Relaxed structures: F-43m CdTe(100) on I-42d CuInTe2(001)

2 cells of CdTe(100) on 1 of CuInTe2(001), with [001] along [100]; the film is strained by −4.9% and −4.9% in the plane and +6.6% along its normal. The learned potential PET-MAD placed the film on the substrate, for up to three pairs of terminations. DFT then relaxed up to 6 Å on each side of the interface, with the rest of the substrate held and the rest of the film rigid, and the same atoms of each slab alone.

The interface (14 Cd, 8 Cu, 8 In and 30 Te atoms), relaxed in r2SCAN+rVV10:
60
Lattice="6.2088 0 0 0 6.2088 0 0 0 64" pbc="T T F"
Te 1.667 4.446 7.101
Cu 0.487 3.672 9.13
In 2.628 5.711 9.22
Te 1.563 1.746 10.537
Te 4.738 4.439 10.588
Cu 3.118 3.091 12.108
In 0.004 0.044 12.157
Te 4.444 1.552 13.684
Te 1.765 4.657 13.684
Cu 3.104 0 15.235
In 0 3.104 15.235
Te 1.552 1.34 16.785
Te 4.657 4.869 16.785
Cu 0 0 18.336
In 3.104 3.104 18.336
Te 4.869 1.552 19.887
Te 1.34 4.657 19.887
In 3.104 0 21.438
Cu 0 3.104 21.438
Te 1.552 1.765 22.989
Te 4.657 4.444 22.989
In 0 0 24.54
Cu 3.104 3.104 24.54
Te 4.444 1.552 26.09
Te 1.765 4.657 26.09
In 6.205 3.106 27.635
Cu 3.105 6.206 27.644
Te 1.552 1.351 29.177
Te 4.654 4.86 29.184
Cu 0.003 0.002 30.722
In 3.098 3.106 30.741
Te 4.765 1.459 32.266
Te 1.443 4.759 32.273
Cd 3.102 0.013 34.008
Cd 6.199 3.115 34.028
Te 1.55 1.562 35.743
Te 4.645 4.673 35.748
Cd 6.204 0.016 37.482
Cd 3.097 3.118 37.484
Te 4.646 1.565 39.212
Te 1.542 4.67 39.212
Cd 3.094 0.013 40.952
Cd 6.198 3.118 40.952
Te 1.542 1.565 42.692
Te 4.646 4.67 42.692
Cd 6.198 0.013 44.431
Cd 3.094 3.118 44.431
Te 4.646 1.565 46.171
Te 1.542 4.67 46.171
Cd 3.094 0.013 47.91
Cd 6.198 3.118 47.91
Te 1.542 1.565 49.65
Te 4.646 4.67 49.65
Cd 6.207 0.035 51.387
Cd 3.079 3.102 51.388
Te 4.648 1.572 53.14
Te 1.541 4.676 53.129
Cd 5.829 3.509 54.798
Cd 3.47 5.851 54.803
Te 4.606 4.631 56.899

The strained slab of F-43m CdTe(100) alone (14 Cd and 14 Te atoms), relaxed in r2SCAN+rVV10:
28
Lattice="6.2088 0 0 0 6.2088 0 0 0 38.4" pbc="T T F"
Te 1.56 4.648 6.727
Cd 0.367 3.51 8.83
Cd 2.703 5.84 8.828
Te 1.54 1.569 10.501
Te 4.644 4.677 10.504
Cd 6.19 0.028 12.25
Cd 3.108 3.105 12.248
Te 4.646 1.565 13.983
Te 1.542 4.67 13.983
Cd 3.094 0.013 15.722
Cd 6.198 3.118 15.722
Te 1.542 1.565 17.462
Te 4.646 4.67 17.462
Cd 6.198 0.013 19.201
Cd 3.094 3.118 19.201
Te 4.646 1.565 20.941
Te 1.542 4.67 20.941
Cd 3.094 0.013 22.68
Cd 6.198 3.118 22.68
Te 1.542 1.565 24.42
Te 4.646 4.67 24.42
Cd 6.207 0.035 26.157
Cd 3.079 3.102 26.158
Te 4.648 1.572 27.91
Te 1.541 4.676 27.899
Cd 5.829 3.509 29.568
Cd 3.47 5.851 29.574
Te 4.606 4.631 31.669

The interface (14 Cd, 8 Cu, 8 In and 30 Te atoms), relaxed in r2SCAN+rVV10:
60
Lattice="6.2088 0 0 0 6.2088 0 0 0 61.44" pbc="T T F"
Te 1.667 4.446 6.766
Cu 0.487 3.672 8.796
In 2.628 5.711 8.885
Te 1.563 1.746 10.202
Te 4.738 4.439 10.253
In 0.004 0.044 11.823
Cu 3.118 3.091 11.774
Te 4.444 1.552 13.349
Te 1.765 4.657 13.349
Cu 3.104 0 14.9
In 0 3.104 14.9
Te 1.552 1.34 16.451
Te 4.657 4.869 16.451
Cu 0 0 18.002
In 3.104 3.104 18.002
Te 4.869 1.552 19.552
Te 1.34 4.657 19.552
In 3.104 0 21.103
Cu 0 3.104 21.103
Te 1.552 1.765 22.654
Te 4.657 4.444 22.654
In 0 0 24.205
Cu 3.104 3.104 24.205
Te 4.444 1.552 25.756
Te 1.765 4.657 25.756
Cu 3.097 0.016 27.279
In 0.031 3.062 27.322
Te 1.551 1.284 28.867
Te 4.554 4.783 28.858
Cu 5.651 0.504 30.073
In 2.671 3.361 30.576
Cd 0.198 4.322 31.315
Te 4.757 1.96 31.925
Te 2.278 0.745 33.539
Te 0.086 5.056 34.04
Cd 1.245 2.773 35.284
Cd 4.096 6.104 35.541
Te 5.819 1.409 37.156
Te 2.678 4.36 37.175
Cd 4.275 2.911 38.897
Cd 1.171 6.016 38.897
Te 2.723 1.359 40.636
Te 5.827 4.464 40.636
Cd 1.171 2.911 42.376
Cd 4.275 6.016 42.376
Te 5.827 1.359 44.116
Te 2.723 4.464 44.116
Cd 4.275 2.911 45.855
Cd 1.171 6.016 45.855
Te 2.723 1.359 47.595
Te 5.827 4.464 47.595
Cd 1.171 2.911 49.334
Cd 4.275 6.016 49.334
Te 5.811 1.355 51.066
Te 2.727 4.479 51.067
Cd 4.263 2.911 52.819
Cd 1.159 6.018 52.819
Te 2.427 1.647 54.6
Te 6.111 4.171 54.596
Cd 4.264 6.009 54.686

The strained slab of F-43m CdTe(100) alone (14 Cd and 14 Te atoms), relaxed in r2SCAN+rVV10:
28
Lattice="6.2088 0 0 0 6.2088 0 0 0 34.56" pbc="T T F"
Cd 1.147 5.998 6.685
Te 2.997 1.635 6.804
Te 5.51 4.148 6.804
Cd 1.148 2.891 8.579
Cd 4.252 5.995 8.578
Te 5.822 1.321 10.33
Te 2.692 4.452 10.331
Cd 4.261 2.89 12.063
Cd 1.157 5.994 12.063
Te 2.709 1.337 13.803
Te 5.813 4.442 13.803
Cd 1.157 2.89 15.542
Cd 4.261 5.994 15.542
Te 5.813 1.337 17.282
Te 2.709 4.442 17.282
Cd 4.261 2.89 19.022
Cd 1.157 5.994 19.022
Te 2.709 1.337 20.761
Te 5.813 4.442 20.761
Cd 1.157 2.89 22.501
Cd 4.261 5.994 22.501
Te 5.797 1.333 24.233
Te 2.713 4.457 24.233
Cd 4.25 2.889 25.985
Cd 1.145 5.996 25.985
Te 2.413 1.625 27.766
Te 6.097 4.149 27.762
Cd 4.25 5.987 27.853
